Relaxed structures from a DFT study of Ni on Mo's site in free-standing monolayer 2H-MoTe2

They can include metastable forms and reference structures, such as a clean host or a free molecule. Learned potentials proposed many of the starting structures, and made any amorphous part.

A slab (Mo35NiTe72, charge -1, net moment 1 μB), relaxed in HSE06:
108
Lattice="21.0747 0 0 -10.5374 18.2512 0 0 0 20" pbc="T T F"
Te 1.749 5.155 8.127
Te 6.962 14.167 8.146
Te -5.196 17.186 8.127
Te 5.214 17.195 8.146
Te 7.023 2.013 8.218
Te 10.538 2.027 8.204
Te 14.047 2.01 8.226
Te 17.561 2.031 8.227
Te -1.743 5.132 8.163
Te 5.256 5.074 8.218
Te 8.776 5.065 8.224
Te 12.299 5.066 8.218
Te 15.819 5.076 8.223
Te -3.514 8.125 8.21
Te -0.002 8.134 8.225
Te 3.516 8.125 8.219
Te 7.026 8.11 8.204
Te 10.538 8.115 8.217
Te 14.051 8.111 8.208
Te -5.256 11.143 8.21
Te 5.255 11.142 8.207
Te -1.748 11.157 8.205
Te 1.749 11.157 8.201
Te 8.765 11.158 8.226
Te 12.306 11.159 8.223
Te -6.963 14.173 8.163
Te -3.492 14.18 8.224
Te 0 14.186 8.201
Te 3.496 14.185 8.232
Te 10.541 14.191 8.227
Te -1.741 17.232 8.219
Te 1.741 17.229 8.208
Te 3.49 2.014 8.272
Te 0.015 2.003 8.389
Te 8.805 17.25 8.394
Te -8.794 17.26 8.388
Mo 10.544 0.008 10
Mo 8.786 3.022 10
Mo 12.283 3.033 10
Mo 15.795 3.046 9.999
Mo 5.292 3.054 10
Mo -1.814 3.203 10
Mo 1.783 3.28 10.001
Mo -3.48 6.109 10
Mo 0.017 6.094 10
Mo 3.479 6.094 10
Mo 7.012 6.095 10
Mo 10.541 6.084 10
Mo 14.055 6.092 10
Mo -1.767 9.146 10
Mo 1.759 9.15 10
Mo 5.281 9.125 10
Mo 8.769 9.118 9.999
Mo 12.305 9.124 9.999
Mo 15.803 9.123 9.999
Mo -3.499 12.146 10
Mo 3.498 12.141 9.999
Mo -6.985 12.18 9.999
Mo 0.003 12.168 10
Mo 6.979 12.182 9.999
Mo 10.537 12.154 9.998
Mo 8.653 15.048 9.997
Mo -8.669 15.076 9.999
Mo -5.25 15.217 10
Mo -1.732 15.198 10
Mo 1.727 15.208 9.999
Mo 5.272 15.21 9.998
Mo -6.803 18.154 10
Mo -3.519 18.215 10
Mo 3.504 18.202 9.999
Mo 6.823 18.219 9.997
Ni 10.531 18.245 9.999
Te 0.014 2.002 11.61
Te 8.804 17.249 11.601
Te -8.795 17.26 11.61
Te 3.49 2.013 11.729
Te 7.024 2.012 11.782
Te 10.538 2.027 11.795
Te 14.048 2.01 11.772
Te 17.561 2.029 11.77
Te -1.744 5.132 11.836
Te 5.256 5.074 11.782
Te 8.776 5.065 11.775
Te 12.299 5.066 11.782
Te 15.819 5.075 11.776
Te -3.514 8.125 11.789
Te -0.002 8.135 11.775
Te 3.516 8.126 11.78
Te 7.026 8.11 11.795
Te 10.538 8.116 11.781
Te 14.051 8.111 11.791
Te -5.257 11.143 11.789
Te 5.255 11.143 11.791
Te -1.748 11.157 11.795
Te 1.749 11.157 11.798
Te 8.765 11.159 11.772
Te 12.306 11.16 11.775
Te -6.964 14.173 11.836
Te -3.493 14.18 11.775
Te 0.001 14.186 11.798
Te 3.497 14.185 11.766
Te 10.539 14.191 11.769
Te -1.741 17.231 11.781
Te 1.742 17.229 11.791
Te 1.749 5.156 11.873
Te 6.963 14.168 11.85
Te -5.196 17.186 11.873
Te 5.215 17.195 11.851

A slab (Mo35NiTe72, charge -2), relaxed in r2SCAN+rVV10:
108
Lattice="21.2375 0 0 -10.6187 18.3922 0 0 0 20" pbc="T T F"
Te 17.688 2.05 8.012
Te 0.028 2.184 8.004
Te -1.776 5.195 8.001
Te 1.79 5.177 8.017
Te 7.029 14.253 8.013
Te 5.231 17.333 8.001
Te 8.739 17.278 8.002
Te 7.072 2.017 8.137
Te 10.602 2.037 8.102
Te 14.138 2.034 8.066
Te 5.3 5.091 8.126
Te 8.84 5.103 8.113
Te 12.38 5.114 8.094
Te 15.927 5.133 8.066
Te -3.545 8.207 8.081
Te 0.004 8.203 8.09
Te 3.548 8.19 8.092
Te 7.082 8.174 8.103
Te 10.62 8.187 8.114
Te 14.156 8.193 8.101
Te 1.763 11.244 8.085
Te 5.301 11.225 8.093
Te -5.301 11.257 8.118
Te -1.771 11.257 8.099
Te 8.861 11.258 8.124
Te 12.408 11.262 8.136
Te -0.015 14.298 8.1
Te 3.516 14.288 8.089
Te -1.78 17.355 8.116
Te 1.739 17.36 8.081
Te 3.557 1.965 8.154
Te -7.071 14.339 8.168
Te -3.549 14.312 8.151
Te 10.696 14.334 8.158
Te -5.335 17.349 8.172
Te -9.134 17.537 8.579
Ni 20.589 0.374 9.568
Mo 15.929 3.065 9.822
Mo -1.775 3.174 9.768
Mo 1.858 3.212 9.847
Mo -0.001 6.13 9.848
Mo 8.759 15.18 9.846
Mo 5.309 15.328 9.847
Mo 6.982 18.345 9.767
Mo 5.313 3.055 9.925
Mo 8.851 3.06 9.908
Mo 12.388 3.06 9.876
Mo 7.076 6.139 9.901
Mo 10.617 6.132 9.896
Mo 14.163 6.136 9.876
Mo -3.52 6.151 9.854
Mo 3.51 6.16 9.887
Mo -5.301 9.198 9.896
Mo -1.774 9.211 9.882
Mo 1.78 9.215 9.883
Mo 5.309 9.196 9.894
Mo 8.84 9.199 9.901
Mo 12.397 9.199 9.908
Mo -3.521 12.249 9.919
Mo 3.529 12.246 9.883
Mo -7.037 12.259 9.934
Mo 0.008 12.257 9.896
Mo 7.042 12.275 9.887
Mo 10.629 12.264 9.925
Mo -1.749 15.319 9.919
Mo 1.756 15.324 9.882
Mo -3.512 18.358 9.934
Mo 0.002 18.384 9.896
Mo 3.531 18.367 9.854
Mo -8.772 15.263 10.047
Mo -5.293 15.317 9.981
Mo -6.987 18.367 10.046
Te 0.038 1.918 11.396
Te 8.975 17.402 11.397
Te 14.187 2.035 11.636
Te 17.74 2.02 11.555
Te -1.757 5.098 11.648
Te 15.95 5.09 11.636
Te 5.325 17.366 11.647
Te 7.085 2.035 11.709
Te 10.634 2.041 11.685
Te 3.517 2.081 11.726
Te 5.29 5.123 11.683
Te 8.847 5.11 11.691
Te 12.401 5.103 11.671
Te 1.747 5.151 11.701
Te -3.529 8.163 11.674
Te 0 8.168 11.651
Te 3.535 8.186 11.687
Te 7.075 8.178 11.695
Te 10.617 8.178 11.69
Te 14.168 8.164 11.686
Te -5.282 11.218 11.715
Te -1.749 11.227 11.698
Te 1.773 11.239 11.691
Te 5.298 11.239 11.685
Te 12.399 11.241 11.709
Te 8.828 11.251 11.684
Te -3.498 14.282 11.728
Te 0.022 14.294 11.697
Te 3.545 14.309 11.652
Te 7.03 14.305 11.702
Te 10.576 14.311 11.721
Te -1.737 17.359 11.717
Te 1.785 17.368 11.674
Te -7.019 14.255 11.809
Te -5.237 17.346 11.806
Te -8.644 17.254 11.999

A slab (Mo35NiTe72, charge -2, net moment 2 μB), relaxed in r2SCAN+rVV10:
108
Lattice="21.2375 0 0 -10.6187 18.3922 0 0 0 20" pbc="T T F"
Te 17.678 2.06 8.005
Te 0.032 2.162 8.018
Te -1.773 5.176 8.016
Te 1.793 5.17 8.028
Te 6.989 14.236 7.984
Te 5.225 17.331 8.016
Te 8.724 17.284 8
Te 10.601 2.041 8.111
Te 14.134 2.038 8.07
Te 5.303 5.094 8.14
Te 8.84 5.108 8.121
Te 12.377 5.121 8.099
Te 15.922 5.136 8.075
Te -3.544 8.201 8.085
Te 0.003 8.195 8.098
Te 3.547 8.186 8.098
Te 7.084 8.178 8.11
Te 10.619 8.199 8.128
Te 14.151 8.2 8.104
Te 1.759 11.237 8.089
Te 5.298 11.221 8.107
Te -5.303 11.257 8.135
Te -1.772 11.251 8.103
Te 8.863 11.271 8.124
Te 12.401 11.283 8.142
Te -7.039 14.336 8.145
Te -0.017 14.294 8.106
Te 3.499 14.283 8.085
Te -1.776 17.356 8.122
Te 1.735 17.359 8.082
Te 3.562 1.964 8.172
Te 7.072 2.019 8.15
Te -3.538 14.31 8.159
Te 10.697 14.396 8.225
Te -5.326 17.346 8.193
Te -9.094 17.522 8.584
Ni 20.604 0.341 9.579
Mo -1.79 3.144 9.779
Mo 15.927 3.065 9.828
Mo 8.648 15.207 9.837
Mo 5.293 15.3 9.848
Mo 6.98 18.372 9.769
Mo 5.315 3.06 9.941
Mo 8.851 3.067 9.917
Mo 12.389 3.067 9.881
Mo 1.853 3.207 9.86
Mo -3.521 6.149 9.86
Mo 0.002 6.123 9.857
Mo 7.081 6.147 9.911
Mo 10.616 6.137 9.904
Mo 14.155 6.144 9.882
Mo 3.509 6.161 9.898
Mo -5.303 9.189 9.902
Mo -1.776 9.206 9.888
Mo 1.781 9.211 9.89
Mo 5.307 9.188 9.902
Mo 8.833 9.218 9.909
Mo 12.401 9.218 9.915
Mo -3.512 12.249 9.926
Mo 0.006 12.249 9.901
Mo 3.517 12.248 9.887
Mo -7.046 12.276 9.944
Mo 7.051 12.284 9.891
Mo 10.62 12.267 9.934
Mo -1.743 15.321 9.927
Mo 1.753 15.323 9.885
Mo -3.499 18.357 9.946
Mo 0.004 18.383 9.902
Mo 3.519 18.37 9.857
Mo -5.282 15.299 9.995
Mo -8.654 15.273 10.066
Mo -6.964 18.376 10.072
Te 0.038 1.9 11.403
Te 8.948 17.395 11.409
Te 14.183 2.036 11.642
Te 17.727 2.022 11.576
Te -1.76 5.084 11.648
Te 15.945 5.093 11.639
Te 5.318 17.362 11.635
Te 7.09 2.038 11.72
Te 10.636 2.044 11.689
Te 3.522 2.09 11.746
Te 1.746 5.148 11.712
Te 5.294 5.131 11.693
Te 8.849 5.116 11.702
Te 12.399 5.108 11.679
Te -3.529 8.158 11.681
Te -0.001 8.162 11.657
Te 3.533 8.186 11.698
Te 7.077 8.185 11.706
Te 10.617 8.19 11.691
Te 14.164 8.17 11.694
Te -5.282 11.214 11.714
Te -1.747 11.22 11.706
Te 1.771 11.234 11.698
Te 5.296 11.239 11.682
Te 8.827 11.267 11.7
Te 12.391 11.258 11.72
Te -3.482 14.277 11.74
Te 0.024 14.289 11.702
Te 3.532 14.306 11.661
Te 7 14.298 11.731
Te 10.573 14.381 11.671
Te -1.726 17.358 11.728
Te 1.784 17.366 11.681
Te -5.211 17.339 11.818
Te -6.975 14.234 11.857
Te -8.607 17.252 12.016

A slab (Mo35NiTe72, charge -2), relaxed in r2SCAN+rVV10:
108
Lattice="21.2375 0 0 -10.6187 18.3922 0 0 0 20" pbc="T T F"
Te -1.764 5.173 8.145
Te 1.759 5.173 8.144
Te -7.02 14.279 8.146
Te 7.023 14.282 8.144
Te -5.256 17.331 8.144
Te 5.259 17.333 8.144
Te 3.535 2.042 8.217
Te 7.075 2.023 8.221
Te 10.618 2.039 8.204
Te 14.16 2.025 8.223
Te 17.695 2.046 8.215
Te 5.29 5.114 8.221
Te 8.841 5.104 8.213
Te 12.393 5.106 8.213
Te 15.944 5.118 8.223
Te -3.539 8.193 8.203
Te 0 8.19 8.227
Te 3.538 8.192 8.202
Te 7.075 8.175 8.203
Te 10.618 8.18 8.213
Te 14.161 8.177 8.205
Te -5.292 11.231 8.201
Te -1.76 11.244 8.196
Te 1.763 11.245 8.196
Te 5.294 11.232 8.201
Te 8.835 11.251 8.221
Te 12.404 11.252 8.221
Te -3.525 14.296 8.225
Te 0.002 14.295 8.195
Te 3.528 14.298 8.226
Te 10.618 14.307 8.213
Te -1.753 17.359 8.201
Te 1.755 17.36 8.201
Te -0.006 2.013 8.408
Te -8.869 17.383 8.401
Te 8.872 17.391 8.405
Mo 5.307 3.063 9.999
Mo 8.853 3.054 10
Mo 12.381 3.056 10.001
Mo 15.927 3.066 10.001
Mo -1.864 3.251 10
Mo 1.853 3.251 9.999
Mo -0.001 6.123 10.001
Mo 7.072 6.14 10
Mo 10.617 6.13 10
Mo 14.162 6.141 10.001
Mo -3.498 6.168 10.001
Mo 3.496 6.165 10
Mo -5.306 9.199 10.001
Mo -1.781 9.222 10.001
Mo 1.781 9.222 10
Mo 5.307 9.198 10
Mo 8.837 9.194 10
Mo 12.398 9.196 10
Mo -3.522 12.238 10
Mo 3.525 12.239 10
Mo -7.025 12.278 9.999
Mo 0.002 12.261 10
Mo 7.029 12.281 9.999
Mo 10.619 12.264 9.999
Mo -8.736 15.161 9.998
Mo 8.736 15.162 9.998
Mo -5.314 15.33 9.999
Mo -1.74 15.323 10
Mo 1.743 15.324 10
Mo 5.318 15.333 9.999
Mo -3.528 18.336 9.999
Mo 3.53 18.337 10
Ni -10.615 18.387 9.999
Mo -6.877 18.373 9.998
Mo 0 18.388 10
Mo 6.873 18.381 9.999
Te -0.005 2.014 11.591
Te -8.868 17.383 11.596
Te 8.871 17.39 11.593
Te 3.534 2.041 11.781
Te 7.074 2.023 11.778
Te 10.617 2.039 11.796
Te 14.159 2.025 11.778
Te 17.695 2.045 11.785
Te 5.29 5.113 11.778
Te 8.841 5.104 11.787
Te 12.393 5.105 11.788
Te 15.944 5.117 11.779
Te -3.539 8.194 11.8
Te 0 8.19 11.774
Te 3.539 8.192 11.798
Te 7.075 8.175 11.796
Te 10.617 8.181 11.787
Te 14.16 8.177 11.796
Te -5.292 11.232 11.799
Te -1.76 11.245 11.805
Te 1.763 11.245 11.805
Te 5.295 11.232 11.798
Te 8.835 11.252 11.777
Te 12.403 11.253 11.777
Te -3.526 14.297 11.774
Te 0.002 14.295 11.804
Te 3.529 14.298 11.773
Te 10.618 14.308 11.783
Te -1.754 17.359 11.798
Te 1.755 17.36 11.798
Te -1.763 5.172 11.856
Te 1.76 5.171 11.856
Te -7.021 14.28 11.852
Te 7.024 14.283 11.853
Te -5.257 17.331 11.853
Te 5.26 17.333 11.855

A slab (Mo35NiTe72, charge -2, net moment 4 μB), relaxed in r2SCAN+rVV10:
108
Lattice="21.2375 0 0 -10.6187 18.3922 0 0 0 20" pbc="T T F"
Te 8.594 17.223 7.975
Te 6.96 14.218 8.149
Te 5.175 17.31 8.149
Te 10.611 2.046 8.32
Te 14.168 2.037 8.285
Te 17.781 2.058 8.325
Te 8.847 5.108 8.332
Te 12.403 5.112 8.316
Te 15.961 5.123 8.309
Te -1.732 5.183 8.275
Te -3.529 8.187 8.326
Te 3.533 8.161 8.332
Te 7.078 8.166 8.32
Te 10.629 8.185 8.316
Te 14.169 8.18 8.302
Te -5.293 11.243 8.326
Te -1.771 11.239 8.314
Te 1.744 11.222 8.307
Te 5.28 11.206 8.293
Te 8.849 11.251 8.285
Te 12.418 11.261 8.309
Te -6.996 14.301 8.275
Te -0.028 14.291 8.307
Te 3.469 14.264 8.264
Te 10.673 14.369 8.325
Te -1.785 17.371 8.332
Te 1.726 17.361 8.293
Te 3.515 2.029 8.443
Te 7.061 2.04 8.376
Te 1.763 5.099 8.38
Te 5.297 5.095 8.376
Te 0.01 8.178 8.354
Te -3.531 14.311 8.353
Te -5.321 17.369 8.38
Te -0.028 1.933 8.609
Te -8.959 17.402 8.608
Mo 8.657 15.254 9.924
Mo 6.92 18.262 9.924
Mo 5.259 15.297 10.008
Mo 10.612 -0.001 10.111
Mo 8.863 3.07 10.132
Mo 12.403 3.053 10.094
Mo 15.929 3.067 10.069
Mo -3.501 6.147 10.117
Mo 7.09 6.141 10.132
Mo 10.629 6.136 10.107
Mo 14.181 6.144 10.099
Mo -5.311 9.195 10.109
Mo -1.769 9.22 10.124
Mo 1.782 9.212 10.128
Mo 5.305 9.19 10.111
Mo 8.846 9.215 10.094
Mo 12.412 9.209 10.099
Mo 3.513 12.245 10.084
Mo -7.046 12.287 10.117
Mo -3.518 12.25 10.124
Mo -0.009 12.256 10.112
Mo 7.044 12.263 10.061
Mo 10.621 12.261 10.069
Mo -1.75 15.329 10.128
Mo 1.743 15.312 10.084
Mo 3.523 18.36 10.061
Mo 5.316 3.069 10.188
Mo 1.802 3.154 10.245
Mo -1.776 3.301 10.167
Mo -0.01 6.152 10.163
Mo 3.532 6.16 10.158
Mo -8.648 15.204 10.167
Mo -5.296 15.307 10.163
Mo -6.987 18.375 10.245
Mo -3.518 18.371 10.158
Ni 0.62 0.358 10.433
Te 9.082 17.505 11.413
Te 17.732 1.932 11.775
Te 7.036 14.332 11.848
Te 10.539 14.39 11.775
Te 5.311 17.319 11.848
Te 7.112 2.041 11.943
Te 10.649 2.043 11.905
Te 14.19 2.015 11.864
Te 5.324 5.139 11.943
Te 8.871 5.122 11.915
Te 12.412 5.104 11.883
Te 15.948 5.085 11.88
Te -3.546 8.19 11.906
Te 0.005 8.216 11.924
Te 3.552 8.209 11.933
Te 7.094 8.2 11.905
Te 10.626 8.197 11.883
Te 14.16 8.175 11.902
Te -5.299 11.226 11.906
Te -1.76 11.245 11.926
Te 1.772 11.257 11.909
Te 5.306 11.256 11.877
Te 8.84 11.281 11.864
Te 12.378 11.269 11.88
Te -3.501 14.288 11.925
Te 0.016 14.298 11.909
Te 3.535 14.302 11.853
Te -1.734 17.363 11.933
Te 1.783 17.359 11.877
Te 3.569 2.06 12.013
Te -0.017 2.181 12.008
Te -1.783 5.216 12.025
Te 1.779 5.195 11.997
Te -6.993 14.24 12.025
Te -8.738 17.287 12.009
Te -5.23 17.335 11.997

A slab (Mo35NiTe72, charge -2, net moment 2 μB), relaxed in r2SCAN+rVV10:
108
Lattice="21.2375 0 0 -10.6187 18.3922 0 0 0 20" pbc="T T F"
Te -1.753 5.154 8.147
Te 1.76 5.157 8.147
Te 3.544 2.043 8.22
Te 7.083 2.034 8.217
Te 10.622 2.045 8.207
Te 14.161 2.034 8.216
Te 17.703 2.037 8.223
Te 5.295 5.12 8.223
Te 8.847 5.112 8.213
Te 12.398 5.112 8.213
Te 15.95 5.117 8.224
Te -3.536 8.19 8.204
Te 0.002 8.184 8.226
Te 3.54 8.19 8.204
Te 7.081 8.184 8.206
Te 10.622 8.187 8.213
Te 14.162 8.183 8.205
Te -5.295 11.238 8.203
Te -1.761 11.245 8.197
Te 1.764 11.245 8.198
Te 5.297 11.238 8.203
Te 8.844 11.26 8.216
Te 12.397 11.262 8.218
Te -7.034 14.295 8.171
Te -3.524 14.299 8.219
Te 0.001 14.298 8.199
Te 3.526 14.298 8.218
Te 7.037 14.291 8.175
Te 10.618 14.343 8.221
Te -5.247 17.341 8.151
Te 5.25 17.341 8.154
Te -1.752 17.364 8.202
Te 1.755 17.363 8.202
Te -8.804 17.382 8.304
Te 8.794 17.368 8.288
Te 0.007 1.925 8.426
Mo 10.62 -0.002 10.001
Mo 5.32 3.069 10
Mo 8.857 3.063 10.001
Mo 12.388 3.063 10.001
Mo 15.925 3.066 10.001
Mo -1.831 3.225 10
Mo 1.841 3.228 10
Mo 0.003 6.118 10
Mo 7.078 6.148 10
Mo 10.622 6.138 10.001
Mo 14.167 6.148 10.001
Mo -3.491 6.16 10
Mo 3.498 6.161 10
Mo -5.306 9.201 10
Mo -1.778 9.22 10
Mo 1.782 9.219 10
Mo 5.309 9.202 10
Mo 8.845 9.207 10.001
Mo 12.399 9.207 10
Mo -3.523 12.247 10
Mo 3.526 12.248 10
Mo -7.041 12.275 10
Mo 0.001 12.262 10
Mo 7.044 12.269 10
Mo 10.619 12.282 10
Mo -8.758 15.241 9.999
Mo 8.76 15.243 10
Mo -5.299 15.333 10
Mo -1.746 15.326 10
Mo 1.749 15.324 10
Mo 5.299 15.329 10
Ni 10.636 18.282 10.001
Mo -6.883 18.373 9.999
Mo -3.518 18.355 10
Mo 3.519 18.356 10.001
Mo 6.891 18.366 10
Te 0.006 1.926 11.575
Te -8.805 17.383 11.693
Te 8.794 17.368 11.713
Te 3.544 2.043 11.779
Te 7.083 2.034 11.784
Te 10.622 2.045 11.794
Te 14.161 2.033 11.785
Te 17.703 2.037 11.778
Te 5.295 5.12 11.778
Te 8.847 5.112 11.788
Te 12.398 5.112 11.788
Te 15.95 5.117 11.777
Te -3.536 8.19 11.797
Te 0.002 8.184 11.774
Te 3.54 8.19 11.797
Te 7.081 8.184 11.795
Te 10.622 8.187 11.788
Te 14.162 8.183 11.796
Te -5.295 11.239 11.797
Te -1.761 11.245 11.803
Te 1.764 11.245 11.803
Te 5.297 11.238 11.798
Te 8.844 11.26 11.784
Te 12.397 11.262 11.782
Te -7.035 14.295 11.828
Te -3.524 14.299 11.781
Te 0.001 14.298 11.802
Te 3.526 14.298 11.783
Te 7.037 14.291 11.826
Te 10.619 14.343 11.779
Te -5.248 17.341 11.848
Te 5.25 17.34 11.847
Te -1.752 17.364 11.799
Te 1.755 17.363 11.8
Te -1.753 5.154 11.853
Te 1.76 5.156 11.853

A slab (Mo35NiTe72, charge -2, net moment 2 μB), relaxed in HSE06:
108
Lattice="21.0747 0 0 -10.5374 18.2512 0 0 0 20" pbc="T T F"
Te 17.54 2.044 8.02
Te 0.029 2.156 8.033
Te -1.762 5.145 8.028
Te 1.777 5.149 8.029
Te 6.929 14.125 7.993
Te 5.181 17.196 8.029
Te 8.661 17.151 8.027
Te 10.517 2.026 8.122
Te 14.022 2.021 8.082
Te 5.259 5.057 8.15
Te 8.769 5.069 8.134
Te 12.278 5.081 8.109
Te 15.797 5.097 8.086
Te -3.52 8.141 8.093
Te 0 8.139 8.109
Te 3.519 8.127 8.112
Te 7.027 8.115 8.121
Te 10.535 8.136 8.141
Te 14.04 8.135 8.114
Te 5.255 11.135 8.121
Te -5.262 11.167 8.145
Te -1.758 11.165 8.113
Te 1.744 11.153 8.1
Te 8.79 11.182 8.137
Te -6.977 14.217 8.147
Te -0.017 14.184 8.117
Te 3.469 14.173 8.098
Te -1.762 17.223 8.134
Te 1.719 17.227 8.093
Te 3.528 1.946 8.199
Te 7.014 2.003 8.16
Te 12.306 11.192 8.151
Te -3.508 14.196 8.166
Te 10.612 14.278 8.243
Te -5.275 17.205 8.192
Te -9.014 17.374 8.574
Ni 20.46 0.345 9.599
Mo 15.801 3.042 9.833
Mo -1.781 3.13 9.785
Mo 8.567 15.084 9.846
Mo 6.917 18.23 9.778
Mo 5.279 3.043 9.944
Mo 8.78 3.04 9.922
Mo 12.29 3.044 9.886
Mo 1.817 3.215 9.861
Mo -3.497 6.107 9.863
Mo 0.001 6.086 9.861
Mo 3.481 6.117 9.903
Mo 7.022 6.101 9.917
Mo 10.533 6.089 9.909
Mo 14.043 6.097 9.885
Mo -5.264 9.115 9.904
Mo -1.767 9.138 9.891
Mo 1.764 9.144 9.895
Mo 5.268 9.118 9.908
Mo 8.76 9.145 9.915
Mo 12.307 9.145 9.919
Mo -6.991 12.177 9.946
Mo -3.483 12.154 9.928
Mo 0.005 12.155 9.905
Mo 3.487 12.154 9.893
Mo 6.992 12.189 9.897
Mo 10.537 12.161 9.939
Mo -1.73 15.201 9.93
Mo 1.737 15.208 9.89
Mo 5.248 15.181 9.856
Mo -3.474 18.216 9.949
Mo 0.004 18.244 9.906
Mo 3.487 18.228 9.862
Mo -5.233 15.175 9.995
Mo -8.575 15.141 10.064
Mo -6.897 18.202 10.072
Te 0.027 1.908 11.417
Te 8.875 17.263 11.418
Te 14.071 2.021 11.639
Te 17.587 2.01 11.573
Te -1.75 5.055 11.645
Te 15.82 5.055 11.635
Te 5.271 17.228 11.636
Te 7.032 2.021 11.717
Te 10.552 2.029 11.687
Te 3.484 2.069 11.724
Te 1.73 5.123 11.719
Te 5.249 5.092 11.693
Te 8.778 5.076 11.698
Te 12.301 5.069 11.677
Te -3.504 8.098 11.679
Te -0.005 8.106 11.655
Te 3.505 8.126 11.695
Te 7.02 8.121 11.706
Te 10.533 8.126 11.688
Te 14.054 8.105 11.692
Te -5.241 11.124 11.708
Te -1.735 11.135 11.703
Te 1.755 11.149 11.696
Te 5.252 11.153 11.681
Te 8.756 11.179 11.698
Te 12.297 11.168 11.717
Te -3.452 14.163 11.736
Te 0.022 14.179 11.699
Te 3.5 14.196 11.66
Te 6.939 14.185 11.738
Te 10.49 14.266 11.661
Te -1.712 17.225 11.723
Te 1.767 17.234 11.68
Te -5.161 17.195 11.82
Te -6.915 14.117 11.853
Te -8.543 17.11 12.007

A slab (Mo35NiTe72, charge -2), relaxed in HSE06:
108
Lattice="21.0747 0 0 -10.5374 18.2512 0 0 0 20" pbc="T T F"
Te -1.748 5.149 8.142
Te 1.744 5.147 8.143
Te -6.95 14.161 8.146
Te 6.951 14.166 8.143
Te -5.202 17.189 8.147
Te 5.203 17.19 8.143
Te 3.505 2.026 8.239
Te 7.022 2.008 8.228
Te 10.535 2.026 8.209
Te 14.047 2.009 8.227
Te 17.56 2.029 8.238
Te 5.25 5.078 8.227
Te 8.773 5.067 8.222
Te 12.298 5.067 8.222
Te 15.821 5.081 8.227
Te -3.514 8.133 8.21
Te 0 8.134 8.231
Te 3.513 8.131 8.21
Te 7.022 8.113 8.208
Te 10.536 8.12 8.222
Te 14.05 8.114 8.209
Te -5.249 11.141 8.209
Te 5.251 11.143 8.21
Te -1.746 11.158 8.201
Te 1.747 11.158 8.201
Te 8.764 11.165 8.228
Te 12.309 11.166 8.228
Te -3.49 14.182 8.23
Te 0.001 14.184 8.201
Te 3.492 14.183 8.231
Te 10.535 14.202 8.24
Te -1.736 17.226 8.209
Te 1.737 17.227 8.21
Te -0.007 2.001 8.412
Te -8.794 17.244 8.405
Te 8.799 17.255 8.411
Mo 10.537 0.001 10
Mo 5.277 3.048 10
Mo 8.787 3.03 10
Mo 12.283 3.03 10
Mo 15.79 3.05 10
Mo -1.834 3.259 10
Mo 1.823 3.256 10
Mo -3.475 6.123 10
Mo -0.002 6.091 10
Mo 3.473 6.12 10
Mo 7.016 6.097 10
Mo 10.536 6.085 10
Mo 14.054 6.098 10
Mo 5.27 9.124 10
Mo 8.765 9.126 10
Mo 12.306 9.126 10
Mo 15.804 9.125 10
Mo -1.767 9.153 10
Mo 1.767 9.153 10
Mo -3.492 12.142 10
Mo 3.493 12.143 10
Mo -6.97 12.179 10
Mo 0.001 12.166 10
Mo 6.973 12.184 10
Mo 10.535 12.156 10
Mo -8.633 15.041 10
Mo 8.627 15.043 10
Mo -5.258 15.202 10
Mo -1.725 15.203 10
Mo 1.726 15.204 10
Mo 5.261 15.205 10
Ni -10.53 18.244 10.001
Mo -6.806 18.207 10
Mo -3.494 18.198 10
Mo 3.497 18.199 10
Mo 6.797 18.209 10
Te -0.007 2.002 11.589
Te -8.793 17.244 11.596
Te 8.798 17.255 11.591
Te 3.505 2.026 11.761
Te 7.022 2.008 11.773
Te 10.535 2.026 11.792
Te 14.047 2.009 11.773
Te 17.56 2.029 11.762
Te 5.25 5.078 11.773
Te 8.773 5.067 11.779
Te 12.298 5.067 11.779
Te 15.821 5.081 11.773
Te -3.514 8.133 11.79
Te 0 8.134 11.769
Te 3.513 8.131 11.79
Te 7.022 8.113 11.792
Te 10.536 8.12 11.779
Te 14.05 8.114 11.792
Te -5.249 11.141 11.791
Te 5.251 11.143 11.79
Te -1.746 11.158 11.798
Te 1.747 11.158 11.799
Te 8.764 11.165 11.773
Te 12.309 11.166 11.773
Te -3.49 14.182 11.77
Te 0.001 14.184 11.799
Te 3.492 14.183 11.769
Te 10.535 14.202 11.761
Te -1.736 17.226 11.791
Te 1.737 17.227 11.79
Te -1.748 5.149 11.858
Te 1.744 5.147 11.857
Te -6.95 14.161 11.854
Te 6.951 14.166 11.858
Te -5.202 17.189 11.853
Te 5.203 17.19 11.858
